Relaxed structures: Cmcm BaZnOS(010) on R-3c AlF3(11-20)

3 cells of BaZnOS(010) on 2 of AlF3(11-20), with [10-1] along [2-201]; the film is strained by +1.0% and −4.8% in the plane and +1.3% along its normal. The learned potential PET-MAD placed the film on the substrate, for up to three pairs of terminations. DFT then relaxed up to 6 Å on each side of the interface, with the rest of the substrate held and the rest of the film rigid, and the same atoms of each slab alone.

The strained slab of Cmcm BaZnOS(010) alone (18 Ba, 18 O, 18 S and 18 Zn atoms), relaxed in r2SCAN+rVV10:
72
Lattice="0.3954 6.9142 0 -9.9938 0 0 0 0 32" pbc="T T F"
S -8.298 0.579 6.992
S -1.503 2.886 6.991
S -4.702 5.189 6.991
Ba -3.298 0.578 8.213
Zn 0.097 1.733 8.18
Ba -6.497 2.883 8.214
Zn -3.102 4.038 8.18
Ba 0.297 5.187 8.215
Zn -6.302 6.343 8.18
O -5.786 0.598 9.512
O -0.815 0.561 9.509
O -8.984 2.902 9.512
O -4.012 2.865 9.509
O -7.211 5.17 9.51
O -2.192 5.207 9.512
Zn -4.898 1.732 10.844
Zn -8.098 4.037 10.845
Zn -1.305 6.342 10.845
Ba -8.295 0.581 10.853
Ba -1.502 2.885 10.853
Ba -4.701 5.19 10.852
S -3.299 0.579 12.048
S -6.499 2.883 12.048
S 0.296 5.188 12.047
S 0.098 1.731 13.454
S -3.102 4.035 13.454
S -6.301 6.34 13.454
Ba -4.899 1.731 14.611
Ba -8.098 4.036 14.611
Ba -1.304 6.341 14.611
Zn -8.296 0.579 14.676
Zn -1.502 2.884 14.676
Zn -4.701 5.188 14.676
O -7.398 1.734 15.983
O -2.395 1.73 15.988
O -5.594 4.034 15.988
O -0.604 4.038 15.983
O -8.794 6.339 15.988
O -3.803 6.343 15.983
Zn -3.298 0.578 17.294
Zn -6.498 2.883 17.294
Zn 0.297 5.188 17.294
Ba 0.099 1.73 17.359
Ba -3.101 4.035 17.359
Ba -6.3 6.34 17.359
S -4.899 1.73 18.517
S -8.098 4.035 18.517
S -1.304 6.339 18.517
S -8.296 0.578 19.958
S -1.502 2.883 19.958
S -4.702 5.188 19.958
Ba -3.299 0.579 21.135
Ba -6.498 2.883 21.135
Ba 0.296 5.188 21.135
Zn 0.096 1.729 21.157
Zn -3.104 4.033 21.157
Zn -6.303 6.338 21.157
O -5.816 0.557 22.493
O -0.795 0.589 22.48
O -9.015 2.862 22.493
O -3.994 2.894 22.48
O -7.194 5.199 22.48
O -2.221 5.167 22.493
Ba -8.294 0.574 23.785
Zn -4.902 1.731 23.817
Ba -1.5 2.879 23.785
Zn -8.101 4.035 23.817
Ba -4.699 5.184 23.785
Zn -1.307 6.34 23.817
S -3.302 0.578 25.009
S -6.501 2.883 25.009
S 0.293 5.187 25.009
